Relaxed crystal structures

FeGe8As7Te20 (Cm), no spin, relaxed in r2SCAN+rVV10:
{"group": "Cm", "cell": {"a": 14.34, "b": 8.176, "c": 16.413, "beta": 90.14}, "sites": [["Fe", "2a", 0, 0, 0], ["Ge", "2a", 0.1528, 0, 0.5783], ["Ge", "2a", 0.321, 0, 0.788], ["Ge", "2a", 0.6494, 0, 0.5761], ["Ge", "2a", 0.8255, 0, 0.796], ["Ge", "4b", 0.0744, 0.2479, 0.7946], ["Ge", "4b", 0.4032, 0.2498, 0.5786], ["As", "2a", 0.4781, 0, 0.3604], ["As", "2a", 0.4906, 0, 0.0088], ["As", "2a", 0.9754, 0, 0.3612], ["As", "4b", 0.2275, 0.2508, 0.3589], ["As", "4b", 0.2446, 0.2538, 0.0081], ["Te", "2a", 0.0018, 0, 0.6864], ["Te", "2a", 0.1573, 0, 0.2635], ["Te", "2a", 0.1596, 0, 0.8998], ["Te", "2a", 0.3294, 0, 0.4767], ["Te", "2a", 0.3355, 0, 0.1019], ["Te", "2a", 0.4994, 0, 0.6883], ["Te", "2a", 0.6569, 0, 0.2664], ["Te", "2a", 0.6694, 0, 0.8952], ["Te", "2a", 0.828, 0, 0.4755], ["Te", "2a", 0.8497, 0, 0.0885], ["Te", "4b", 0.0778, 0.2278, 0.0886], ["Te", "4b", 0.0783, 0.2503, 0.4752], ["Te", "4b", 0.2507, 0.2494, 0.6883], ["Te", "4b", 0.408, 0.2519, 0.2655], ["Te", "4b", 0.4268, 0.2717, 0.9043]]}

CrGe7As8Te20 (P1), relaxed in r2SCAN+rVV10:
{"group": "P1", "cell": {"a": 8.365, "b": 8.211, "c": 16.585, "alpha": 89.9, "beta": 89.98, "gamma": 119.82}, "sites": [["Cr", "1a", 0.1702, 0.3355, 0.1067], ["Ge", "1a", 0.3188, 0.1653, 0.896], ["Ge", "1a", 0.1447, 0.8234, 0.1019], ["Ge", "1a", 0.3144, 0.6621, 0.8937], ["Ge", "1a", 0.6531, 0.3345, 0.1036], ["Ge", "1a", 0.8124, 0.1564, 0.8941], ["Ge", "1a", 0.6607, 0.8402, 0.1098], ["Ge", "1a", 0.8122, 0.6558, 0.8921], ["As", "1a", -0.0178, 0.0046, 0.3155], ["As", "1a", -0.0357, -0.0138, 0.6799], ["As", "1a", -0.0029, 0.5139, 0.3239], ["As", "1a", -0.0352, 0.4829, 0.6797], ["As", "1a", 0.517, 0.0119, 0.3313], ["As", "1a", 0.4583, -0.0212, 0.6802], ["As", "1a", 0.4697, 0.4874, 0.3093], ["As", "1a", 0.4628, 0.4822, 0.6802], ["Te", "1a", 0.0219, 0.0198, 0.0057], ["Te", "1a", 0.1779, 0.3388, 0.4103], ["Te", "1a", 0.3293, 0.1608, 0.5867], ["Te", "1a", 0.172, 0.3342, 0.7933], ["Te", "1a", 0.3374, 0.1815, 0.2022], ["Te", "1a", 0.0209, 0.4996, 0.0053], ["Te", "1a", 0.1793, 0.8385, 0.4157], ["Te", "1a", 0.3308, 0.6619, 0.5861], ["Te", "1a", 0.1706, 0.8345, 0.7943], ["Te", "1a", 0.3373, 0.6572, 0.2032], ["Te", "1a", 0.5158, 0.005, 0.0015], ["Te", "1a", 0.6805, 0.3422, 0.4143], ["Te", "1a", 0.8333, 0.1657, 0.5862], ["Te", "1a", 0.6713, 0.3333, 0.7934], ["Te", "1a", 0.8453, 0.1715, 0.2095], ["Te", "1a", 0.5129, 0.5048, 0.0015], ["Te", "1a", 0.6785, 0.8418, 0.4114], ["Te", "1a", 0.8303, 0.6639, 0.5879], ["Te", "1a", 0.6706, 0.8321, 0.7933], ["Te", "1a", 0.848, 0.6726, 0.2083]]}

TiGe8As7Te20 (P1), relaxed in r2SCAN+rVV10:
{"group": "P1", "cell": {"a": 8.205, "b": 8.329, "c": 16.663, "alpha": 90.18, "beta": 90.12, "gamma": 119.48}, "sites": [["Ge", "1a", 0.1667, 0.3333, 0.1054], ["Ge", "1a", 0.3412, 0.1775, 0.8908], ["Ge", "1a", 0.1619, 0.8225, 0.1122], ["Ge", "1a", 0.3392, 0.6784, 0.8912], ["Ge", "1a", 0.664, 0.3298, 0.0991], ["Ge", "1a", 0.8358, 0.1704, 0.8965], ["Ge", "1a", 0.6752, 0.8375, 0.1013], ["Ge", "1a", 0.8386, 0.6756, 0.8925], ["Ti", "1a", -0.0167, -0.0288, 0.3143], ["As", "1a", 0.0145, 0.0283, 0.6795], ["As", "1a", 0.0128, 0.5016, 0.3149], ["As", "1a", 0.0133, 0.5262, 0.6789], ["As", "1a", 0.4985, 0.0013, 0.3194], ["As", "1a", 0.512, 0.0231, 0.6782], ["As", "1a", 0.4887, 0.4814, 0.3307], ["As", "1a", 0.5125, 0.5245, 0.6802], ["Te", "1a", -0.0098, -0.027, 0.001], ["Te", "1a", 0.1484, 0.2993, 0.4061], ["Te", "1a", 0.3269, 0.1572, 0.586], ["Te", "1a", 0.1599, 0.3187, 0.7931], ["Te", "1a", 0.309, 0.1296, 0.213], ["Te", "1a", -0.0107, 0.4746, 0.0018], ["Te", "1a", 0.1534, 0.8099, 0.407], ["Te", "1a", 0.3307, 0.6598, 0.589], ["Te", "1a", 0.1604, 0.8202, 0.7928], ["Te", "1a", 0.3211, 0.636, 0.2097], ["Te", "1a", 0.489, -0.0254, 0.0022], ["Te", "1a", 0.6513, 0.303, 0.415], ["Te", "1a", 0.8306, 0.1589, 0.5865], ["Te", "1a", 0.6613, 0.3175, 0.7935], ["Te", "1a", 0.8248, 0.1305, 0.2119], ["Te", "1a", 0.4874, 0.4748, 0.0019], ["Te", "1a", 0.6611, 0.8077, 0.4099], ["Te", "1a", 0.8288, 0.6572, 0.5861], ["Te", "1a", 0.66, 0.8192, 0.7925], ["Te", "1a", 0.8256, 0.6461, 0.2101]]}

CuGe7As8Te20 (P1), relaxed in r2SCAN+rVV10:
{"group": "P1", "cell": {"a": 8.181, "b": 8.408, "c": 16.424, "alpha": 90.36, "beta": 89.87, "gamma": 120.27}, "sites": [["Cu", "1a", 0.164, 0.2829, 0.1086], ["Ge", "1a", 0.3295, 0.1492, 0.8944], ["Ge", "1a", 0.1626, 0.8129, 0.1067], ["Ge", "1a", 0.3289, 0.6475, 0.8961], ["Ge", "1a", 0.6625, 0.313, 0.1095], ["Ge", "1a", 0.8311, 0.1458, 0.8946], ["Ge", "1a", 0.6618, 0.8131, 0.1068], ["Ge", "1a", 0.8298, 0.652, 0.9009], ["As", "1a", -0.0126, -0.033, 0.3224], ["As", "1a", 0.0045, -0.0216, 0.6788], ["As", "1a", -0.0131, 0.4617, 0.3204], ["As", "1a", 0.0062, 0.4821, 0.6775], ["As", "1a", 0.486, -0.0349, 0.3167], ["As", "1a", 0.5068, -0.0193, 0.6794], ["As", "1a", 0.4889, 0.4608, 0.3206], ["As", "1a", 0.5054, 0.477, 0.6809], ["Te", "1a", 0.003, 0.0168, -0.0002], ["Te", "1a", 0.1622, 0.3309, 0.4162], ["Te", "1a", 0.3407, 0.1738, 0.5847], ["Te", "1a", 0.1707, 0.3436, 0.7905], ["Te", "1a", 0.3352, 0.1737, 0.208], ["Te", "1a", 0.0015, 0.5115, 0.0005], ["Te", "1a", 0.1678, 0.8363, 0.4145], ["Te", "1a", 0.3419, 0.6759, 0.5839], ["Te", "1a", 0.1641, 0.8398, 0.7932], ["Te", "1a", 0.3324, 0.6689, 0.2061], ["Te", "1a", 0.5029, 0.0143, -0.0006], ["Te", "1a", 0.6651, 0.3312, 0.4149], ["Te", "1a", 0.8402, 0.1745, 0.5837], ["Te", "1a", 0.6713, 0.345, 0.7919], ["Te", "1a", 0.8558, 0.1841, 0.2012], ["Te", "1a", 0.4761, 0.5, 0.0079], ["Te", "1a", 0.6625, 0.8339, 0.415], ["Te", "1a", 0.8413, 0.6746, 0.5837], ["Te", "1a", 0.6684, 0.8419, 0.7911], ["Te", "1a", 0.8333, 0.6724, 0.2082]]}

MnGe7As8Te20 (P1), relaxed in r2SCAN+rVV10:
{"group": "P1", "cell": {"a": 8.363, "b": 8.227, "c": 16.562, "alpha": 89.91, "beta": 89.78, "gamma": 119.9}, "sites": [["Mn", "1a", 0.169, 0.3336, 0.1076], ["Ge", "1a", 0.3152, 0.1606, 0.8942], ["Ge", "1a", 0.1467, 0.8234, 0.1026], ["Ge", "1a", 0.3128, 0.6612, 0.8939], ["Ge", "1a", 0.6516, 0.3332, 0.1054], ["Ge", "1a", 0.8125, 0.1565, 0.8933], ["Ge", "1a", 0.6575, 0.8356, 0.1081], ["Ge", "1a", 0.819, 0.6596, 0.8937], ["As", "1a", -0.0198, 0.0048, 0.3167], ["As", "1a", -0.0364, -0.0163, 0.6802], ["As", "1a", -0.0108, 0.505, 0.322], ["As", "1a", -0.0361, 0.4827, 0.6796], ["As", "1a", 0.4991, 0.001, 0.329], ["As", "1a", 0.4656, -0.0172, 0.678], ["As", "1a", 0.4737, 0.4892, 0.3132], ["As", "1a", 0.4642, 0.4825, 0.6799], ["Te", "1a", 0.0191, 0.0118, 0.0036], ["Te", "1a", 0.1755, 0.3372, 0.4118], ["Te", "1a", 0.3327, 0.1626, 0.5858], ["Te", "1a", 0.1724, 0.3341, 0.7928], ["Te", "1a", 0.3425, 0.1764, 0.2063], ["Te", "1a", 0.0184, 0.5014, 0.0035], ["Te", "1a", 0.1804, 0.8381, 0.4162], ["Te", "1a", 0.3334, 0.663, 0.5855], ["Te", "1a", 0.1713, 0.8342, 0.7933], ["Te", "1a", 0.3433, 0.6648, 0.2067], ["Te", "1a", 0.5159, 0.005, 0.0015], ["Te", "1a", 0.6776, 0.3396, 0.4142], ["Te", "1a", 0.8333, 0.1648, 0.586], ["Te", "1a", 0.6721, 0.3333, 0.793], ["Te", "1a", 0.8506, 0.1742, 0.209], ["Te", "1a", 0.5107, 0.5034, 0.0032], ["Te", "1a", 0.6761, 0.8396, 0.4122], ["Te", "1a", 0.8316, 0.664, 0.5868], ["Te", "1a", 0.6717, 0.832, 0.7929], ["Te", "1a", 0.8471, 0.6715, 0.2089]]}

NiGe8As7Te20 (Cm), relaxed in r2SCAN+rVV10:
{"group": "Cm", "cell": {"a": 14.366, "b": 8.154, "c": 16.549, "beta": 90.34}, "sites": [["Ni", "2a", 0, 0, 0], ["Ge", "2a", 0.1611, 0, 0.576], ["Ge", "2a", 0.3293, 0, 0.7933], ["Ge", "2a", 0.6593, 0, 0.5785], ["Ge", "2a", 0.832, 0, 0.7925], ["Ge", "4b", 0.0809, 0.2463, 0.7921], ["Ge", "4b", 0.411, 0.2486, 0.578], ["As", "2a", 0.4865, 0, 0.3584], ["As", "2a", 0.498, 0, 0.007], ["As", "2a", 0.9838, 0, 0.3626], ["As", "4b", 0.235, 0.2499, 0.3604], ["As", "4b", 0.2485, 0.2562, 0.0073], ["Te", "2a", 0.0093, 0, 0.6827], ["Te", "2a", 0.1656, 0, 0.2656], ["Te", "2a", 0.1727, 0, 0.8917], ["Te", "2a", 0.3374, 0, 0.4744], ["Te", "2a", 0.3437, 0, 0.1001], ["Te", "2a", 0.5091, 0, 0.6838], ["Te", "2a", 0.664, 0, 0.2668], ["Te", "2a", 0.6759, 0, 0.8925], ["Te", "2a", 0.8371, 0, 0.4744], ["Te", "2a", 0.8456, 0, 0.091], ["Te", "4b", 0.0862, 0.234, 0.0888], ["Te", "4b", 0.0871, 0.2505, 0.4741], ["Te", "4b", 0.2598, 0.2488, 0.6854], ["Te", "4b", 0.4158, 0.2521, 0.2658], ["Te", "4b", 0.4309, 0.2641, 0.8973]]}
